Relaxed surfaces of Pt8Ge6SnAl (Pm)

Miller indices refer to the conventional cell with roughly a = 11.6 Å, b = 3.7 Å, c = 6.2 Å, beta = 89.7°. A slab's termination, or an adsorbate's site, needn't be the most stable one. Unless it was free, the lattice is the bulk crystal's, which may come from another functional.

A (011) slab (3 Al, 18 Ge, 24 Pt and 3 Sn atoms), relaxed in RPBE with the first 16 atoms held:
48
Lattice="7.3349 0 0 0.0412 11.7745 0 0 0 23.0156" pbc="T T F"
Sn 2.911 4.096 10.383
Al 6.641 4.805 10.419
Ge 3.003 9.953 10.427
Ge 6.657 10.694 10.417
Pt 4.469 0.006 11.331
Pt 0.678 2.867 11.251
Pt 0.844 8.917 11.338
Pt 4.567 5.951 11.378
Pt 1.415 0.006 11.701
Pt 5.083 2.943 11.695
Pt 1.408 6.058 11.684
Pt 5.12 8.883 11.705
Ge 6.573 1.088 12.597
Ge 2.914 1.844 12.601
Ge 6.578 7.017 12.588
Ge 2.987 7.783 12.632
Sn 4.787 4.032 6.868
Ge 4.795 9.95 7.239
Ge 1.132 10.708 7.212
Al 1.116 4.829 7.625
Pt 2.583 2.853 8.091
Pt 2.623 8.878 8.247
Pt 6.248 0.021 8.255
Pt 3.268 5.93 8.329
Pt 6.279 5.921 8.261
Pt 6.935 3.004 8.438
Pt 6.963 8.94 8.433
Pt 3.298 11.735 8.442
Ge 1.093 1.1 9.24
Ge 4.768 1.893 9.204
Ge 4.816 7.773 9.248
Ge 1.107 7.056 9.256
Sn 1.061 4.116 13.711
Al 4.786 4.8 13.727
Ge 1.113 9.954 13.775
Ge 4.787 10.734 13.777
Pt 2.587 0.064 14.599
Pt 6.189 2.858 14.596
Pt 2.706 6.073 14.607
Pt 6.286 8.851 14.591
Pt 6.929 0.006 14.778
Pt 3.299 2.948 14.768
Pt 6.876 6.037 14.831
Pt 3.277 8.921 14.8
Ge 4.745 1.091 15.809
Ge 1.086 1.85 15.784
Ge 4.757 7.037 15.766
Ge 1.108 7.847 15.822

A (011) slab (3 Al, 18 Ge, 24 Pt and 3 Sn atoms), relaxed in RPBE with the first 24 atoms held:
48
Lattice="7.3349 0 0 0.0412 11.7745 0 0 0 23.0156" pbc="T T F"
Sn 4.787 4.032 5.618
Ge 4.795 9.95 5.989
Ge 1.132 10.708 5.962
Al 1.116 4.829 6.375
Pt 2.583 2.853 6.841
Pt 6.248 0.021 7.005
Pt 6.279 5.921 7.011
Pt 2.623 8.878 6.997
Pt 3.268 5.93 7.079
Pt 6.935 3.004 7.188
Pt 6.963 8.94 7.183
Pt 3.298 11.735 7.192
Ge 1.093 1.1 7.99
Ge 4.768 1.893 7.954
Ge 1.107 7.056 8.006
Ge 4.816 7.773 7.998
Sn 2.911 4.096 9.133
Al 6.641 4.805 9.169
Ge 3.003 9.953 9.177
Ge 6.657 10.694 9.167
Pt 0.678 2.867 10.001
Pt 4.469 0.006 10.081
Pt 4.567 5.951 10.128
Pt 0.844 8.917 10.088
Pt 5.08 2.953 10.324
Pt 1.348 6.018 10.289
Pt 5.089 8.879 10.3
Pt 1.402 11.755 10.315
Ge 2.92 1.752 11.239
Ge 6.595 7.083 11.249
Ge 6.576 1.184 11.273
Ge 2.98 7.683 11.268
Sn 1.077 4.109 12.442
Al 4.793 4.803 12.459
Ge 1.112 9.931 12.503
Ge 4.788 10.751 12.498
Pt 2.571 0.048 13.284
Pt 6.192 2.861 13.299
Pt 2.699 6.072 13.3
Pt 6.268 8.853 13.265
Pt 6.937 0.018 13.426
Pt 3.315 2.906 13.401
Pt 3.293 8.896 13.419
Pt 6.888 6.055 13.488
Ge 4.753 1.085 14.504
Ge 1.099 1.837 14.476
Ge 4.765 7.04 14.451
Ge 1.119 7.845 14.517

A (011) slab with O added as an adsorbate (3 Al, 18 Ge, 1 O, 24 Pt and 3 Sn atoms), relaxed in RPBE with the first 24 atoms held:
49
Lattice="7.3349 0 0 0.0412 11.7745 0 0 0 23.0156" pbc="T T F"
Ge 1.108 7.847 5.943
Ge 4.745 1.091 5.956
Ge 1.086 1.85 5.981
Ge 4.757 7.037 6
Pt 6.876 6.037 6.934
Pt 6.929 0.006 6.987
Pt 3.299 2.948 6.998
Pt 3.277 8.921 6.965
Pt 2.587 0.064 7.167
Pt 6.189 2.858 7.17
Pt 2.706 6.073 7.159
Pt 6.286 8.851 7.175
Al 4.786 4.8 8.039
Ge 1.113 9.954 7.991
Ge 4.787 10.734 7.988
Sn 1.061 4.116 8.055
Ge 2.987 7.783 9.133
Ge 6.573 1.088 9.168
Ge 2.914 1.844 9.164
Ge 6.578 7.017 9.177
Pt 1.415 0.006 10.064
Pt 5.083 2.943 10.07
Pt 1.408 6.058 10.082
Pt 5.12 8.883 10.061
Pt 4.548 5.99 10.249
Pt 0.865 8.89 10.243
Pt 4.518 11.767 10.3
Pt 0.723 2.844 10.407
Al 6.656 4.786 11.176
Ge 6.663 10.618 11.222
Sn 2.9 4.186 11.312
Ge 2.943 10.018 11.278
Ge 1.125 1.168 12.464
Ge 4.805 1.971 12.524
Ge 4.9 7.922 12.492
Pt 3.305 0.045 13.223
Pt 6.964 3.106 13.246
Pt 3.342 6.092 13.193
Pt 6.417 6.034 13.26
Pt 6.312 0.057 13.352
Pt 7.029 9.008 13.461
Pt 2.622 2.923 13.611
Pt 2.703 9.051 13.592
Ge 1.224 7.137 14.137
Ge 4.869 10.074 14.474
Al 1.103 4.61 14.557
Ge 1.202 10.946 14.604
Sn 4.819 4.267 14.705
O 1.149 6.019 15.634

A (011) slab with CO added as an adsorbate (3 Al, 1 C, 18 Ge, 1 O, 24 Pt and 3 Sn atoms), relaxed in RPBE with the first 24 atoms held:
50
Lattice="7.3349 0 0 0.0412 11.7745 0 0 0 23.0156" pbc="T T F"
Ge 1.108 7.847 5.943
Ge 4.745 1.091 5.956
Ge 1.086 1.85 5.981
Ge 4.757 7.037 6
Pt 6.876 6.037 6.934
Pt 6.929 0.006 6.987
Pt 3.299 2.948 6.998
Pt 3.277 8.921 6.965
Pt 2.587 0.064 7.167
Pt 6.189 2.858 7.17
Pt 2.706 6.073 7.159
Pt 6.286 8.851 7.175
Al 4.786 4.8 8.039
Ge 1.113 9.954 7.991
Ge 4.787 10.734 7.988
Sn 1.061 4.116 8.055
Ge 2.987 7.783 9.133
Ge 6.573 1.088 9.168
Ge 2.914 1.844 9.164
Ge 6.578 7.017 9.177
Pt 1.415 0.006 10.064
Pt 5.083 2.943 10.07
Pt 1.408 6.058 10.082
Pt 5.12 8.883 10.061
Pt 4.5 0.031 10.306
Pt 4.538 5.969 10.272
Pt 0.884 8.912 10.281
Pt 0.725 2.844 10.418
Al 6.616 4.77 11.182
Ge 2.991 10.062 11.238
Ge 6.642 10.622 11.238
Sn 2.934 4.116 11.405
Ge 1.13 7.142 12.441
Ge 1.064 1.111 12.471
Ge 4.743 1.938 12.544
Ge 4.784 7.881 12.492
Pt 3.253 0.014 13.217
Pt 6.923 3.068 13.181
Pt 6.273 6.006 13.322
Pt 6.961 8.983 13.284
Pt 6.221 0.04 13.384
Pt 3.29 5.994 13.38
Pt 2.605 8.972 13.434
Pt 2.551 2.897 13.919
Al 1.09 4.937 13.974
Ge 4.782 10.017 14.495
Ge 1.087 10.747 14.518
Sn 4.92 4.221 14.881
C 2.247 2.337 15.719
O 2.065 2.03 16.82

A (011) slab with CO added as an adsorbate (3 Al, 1 C, 18 Ge, 1 O, 24 Pt and 3 Sn atoms), relaxed in RPBE with the first 24 atoms held:
50
Lattice="7.3349 0 0 0.0412 11.7745 0 0 0 23.0156" pbc="T T F"
Sn 4.787 4.032 5.618
Ge 4.795 9.95 5.989
Ge 1.132 10.708 5.962
Al 1.116 4.829 6.375
Pt 2.583 2.853 6.841
Pt 6.248 0.021 7.005
Pt 6.279 5.921 7.011
Pt 2.623 8.878 6.997
Pt 3.268 5.93 7.079
Pt 6.935 3.004 7.188
Pt 6.963 8.94 7.183
Pt 3.298 11.735 7.192
Ge 1.093 1.1 7.99
Ge 4.768 1.893 7.954
Ge 1.107 7.056 8.006
Ge 4.816 7.773 7.998
Sn 2.911 4.096 9.133
Al 6.641 4.805 9.169
Ge 3.003 9.953 9.177
Ge 6.657 10.694 9.167
Pt 0.678 2.867 10.001
Pt 4.469 0.006 10.081
Pt 4.567 5.951 10.128
Pt 0.844 8.917 10.088
Pt 1.386 0.003 10.316
Pt 5.08 2.956 10.328
Pt 1.34 6.002 10.289
Pt 5.094 8.875 10.3
Ge 6.583 1.161 11.24
Ge 6.596 7.068 11.248
Ge 2.976 7.697 11.236
Ge 2.956 1.754 11.36
Al 4.825 4.73 12.427
Ge 4.773 10.686 12.433
Sn 1.095 4.029 12.468
Ge 1.131 9.874 12.494
Pt 2.695 6.056 13.175
Pt 6.274 8.807 13.249
Pt 2.566 0.014 13.31
Pt 6.207 2.744 13.27
Pt 3.3 8.871 13.427
Pt 6.958 11.684 13.368
Pt 6.907 6.003 13.47
Pt 3.339 2.861 13.699
Ge 4.77 7 14.399
Ge 0.962 1.682 14.543
Ge 1.129 7.79 14.499
Ge 4.758 0.783 14.581
C 3.511 3.616 15.449
O 3.597 4.028 16.525

A (011) slab (3 Al, 18 Ge, 24 Pt and 3 Sn atoms), relaxed in RPBE with the first 24 atoms held:
48
Lattice="7.3349 0 0 0.0412 11.7745 0 0 0 23.0156" pbc="T T F"
Ge 1.108 7.847 5.943
Ge 4.745 1.091 5.956
Ge 1.086 1.85 5.981
Ge 4.757 7.037 6
Pt 6.876 6.037 6.934
Pt 6.929 0.006 6.987
Pt 3.299 2.948 6.998
Pt 3.277 8.921 6.965
Pt 2.587 0.064 7.167
Pt 6.189 2.858 7.17
Pt 2.706 6.073 7.159
Pt 6.286 8.851 7.175
Al 4.786 4.8 8.039
Ge 1.113 9.954 7.991
Ge 4.787 10.734 7.988
Sn 1.061 4.116 8.055
Ge 2.987 7.783 9.133
Ge 6.573 1.088 9.168
Ge 2.914 1.844 9.164
Ge 6.578 7.017 9.177
Pt 1.415 0.006 10.064
Pt 5.083 2.943 10.07
Pt 1.408 6.058 10.082
Pt 5.12 8.883 10.061
Pt 4.492 0.019 10.309
Pt 4.562 6.002 10.276
Pt 0.876 8.904 10.282
Pt 0.712 2.838 10.414
Al 6.607 4.732 11.234
Ge 2.988 10.038 11.237
Ge 6.644 10.617 11.233
Sn 2.935 4.157 11.285
Ge 1.082 1.081 12.498
Ge 4.756 1.91 12.541
Ge 1.099 7.043 12.484
Ge 4.794 7.781 12.508
Pt 6.935 2.997 13.253
Pt 6.962 8.934 13.266
Pt 3.302 11.744 13.257
Pt 3.264 5.921 13.405
Pt 6.26 5.897 13.403
Pt 2.604 8.899 13.409
Pt 6.272 11.773 13.391
Pt 2.573 2.872 13.566
Al 1.097 4.82 14.065
Ge 4.78 9.961 14.454
Ge 1.112 10.703 14.492
Sn 4.783 4.028 14.852
